Relaxed structures from a DFT study of the aqueous cleavage of the Si-O bond of Si(OSiH3)(OH)2-OSiH3 (a cluster model of SiO2) by OH⁻ with N(CH3)4⁺; 3 further explicit waters, its parts already together

They can include metastable forms and fragments. Learned potentials proposed many of the starting structures.

The reactants' complex (4 C, 27 H, 1 N, 8 O and 3 Si atoms, singlet), relaxed in B3LYP-D4 in a continuum of water:
43
pbc="F F F"
O 0.818 1.514 -1.439
Si 1.557 0.883 -0.116
O 0.776 1.09 1.249
O 1.8 -0.724 -0.417
Si 2.485 -1.79 -1.457
O 3.064 1.557 -0.102
Si 4.583 1.429 0.502
O -1.343 2.597 1.542
C -2.429 -0.396 0.203
N -2.248 -1.517 -0.776
C -3.568 -2.181 -1.027
C -1.283 -2.516 -0.214
C -1.71 -0.975 -2.066
O -1.573 2.777 -1.152
O 2.156 2.108 3.299
O 0.11 -0.984 2.784
H -0.054 1.972 -1.339
H -1.058 3.409 1.987
H 2.331 -3.152 -0.894
H 1.819 -1.73 -2.783
H 3.929 -1.487 -1.629
H 5.549 1.345 -0.621
H 4.715 0.215 1.347
H 4.897 2.627 1.318
H -0.51 2.034 1.454
H -1.454 0.064 0.391
H -3.121 0.336 -0.229
H -2.837 -0.81 1.132
H -3.417 -2.996 -1.744
H -4.26 -1.436 -1.435
H -3.946 -2.574 -0.076
H -0.33 -2.008 -0.03
H -1.693 -2.907 0.724
H -1.154 -3.324 -0.943
H -2.431 -0.252 -2.467
H -1.575 -1.809 -2.764
H -0.753 -0.483 -1.867
H -1.505 3.699 -1.443
H -1.578 2.817 -0.16
H 1.655 1.748 2.513
H 2.548 2.935 2.985
H 0.669 -0.885 3.568
H 0.37 -0.221 2.192

The products' complex (4 C, 27 H, 1 N, 8 O and 3 Si atoms, singlet), relaxed in B3LYP-D4 in a continuum of water:
43
pbc="F F F"
O 0.099 -1.669 0.444
Si 1.606 -1.652 -0.162
O 2.325 -0.194 0.014
O 1.538 -1.967 -1.76
Si 0.696 -2.495 -3.064
O -0.543 -0.222 2.461
Si -2.05 0.321 2.669
O 2.538 -2.846 0.464
C -1.818 2.717 -2.666
N -1.025 1.767 -1.822
C -0.923 2.3 -0.425
C 0.351 1.614 -2.398
C -1.709 0.433 -1.794
O 3.012 -2.504 3.097
O 0.647 -1.783 4.206
O 1.58 1.265 2.132
H -0.163 -1.081 1.237
H 2.071 0.382 0.787
H 1.337 -3.724 -3.592
H 0.713 -1.446 -4.11
H -0.708 -2.795 -2.69
H -2.696 -0.253 3.89
H -2.939 -0.018 1.517
H -2.103 1.808 2.82
H 2.737 -2.774 1.436
H -2.82 2.816 -2.231
H -1.306 3.687 -2.674
H -1.881 2.309 -3.682
H -1.935 2.41 -0.02
H -0.418 3.273 -0.458
H -0.344 1.591 0.176
H 0.921 0.93 -1.761
H 0.26 1.209 -3.412
H 0.828 2.601 -2.42
H -2.718 0.569 -1.386
H -1.131 -0.242 -1.153
H -1.759 0.046 -2.818
H 2.146 -2.269 3.526
H 3.32 -3.297 3.561
H 0.072 -2.553 4.332
H 0.157 -1.193 3.553
H 1.315 2.159 1.871
H 0.718 0.769 2.305

An intermediate (4 C, 27 H, 1 N, 8 O and 3 Si atoms, singlet), relaxed in B3LYP-D4 in a continuum of water:
43
pbc="F F F"
O -2.422 1.885 -0.469
Si -0.87 1.43 0.057
O -0.43 1.545 1.68
O -1.408 -0.215 0.236
Si -2.799 -1.04 0.124
O -0.315 3.116 -0.191
Si 0.324 4.246 0.794
O -0.601 -0.659 -3.103
C 2.323 -0.963 1.317
N 1.669 -2.311 1.251
C 1.103 -2.528 -0.121
C 0.563 -2.377 2.262
C 2.684 -3.372 1.55
O -0.729 3.69 -2.913
O -2.494 1.422 -3.269
O 0.283 0.899 -1.073
H -2.5 2.844 -0.58
H -0.599 0.725 2.165
H -3.835 -0.55 1.076
H -3.389 -1.003 -1.242
H -2.526 -2.464 0.456
H -0.588 4.622 1.908
H 1.624 3.83 1.385
H 0.57 5.469 -0.018
H 0.085 -0.66 -3.787
H 3.128 -0.931 0.573
H 2.729 -0.823 2.326
H 1.572 -0.198 1.097
H 0.346 -1.759 -0.306
H 1.92 -2.451 -0.849
H 0.654 -3.527 -0.154
H 0.992 -2.221 3.258
H 0.093 -3.366 2.198
H -0.165 -1.593 2.028
H 3.088 -3.194 2.554
H 3.482 -3.311 0.8
H 2.19 -4.349 1.504
H -1.318 2.942 -3.149
H -0.554 3.556 -1.955
H -1.874 0.663 -3.356
H -2.618 1.5 -2.299
H 0.82 1.628 -1.415
H -0.21 -0.146 -2.349
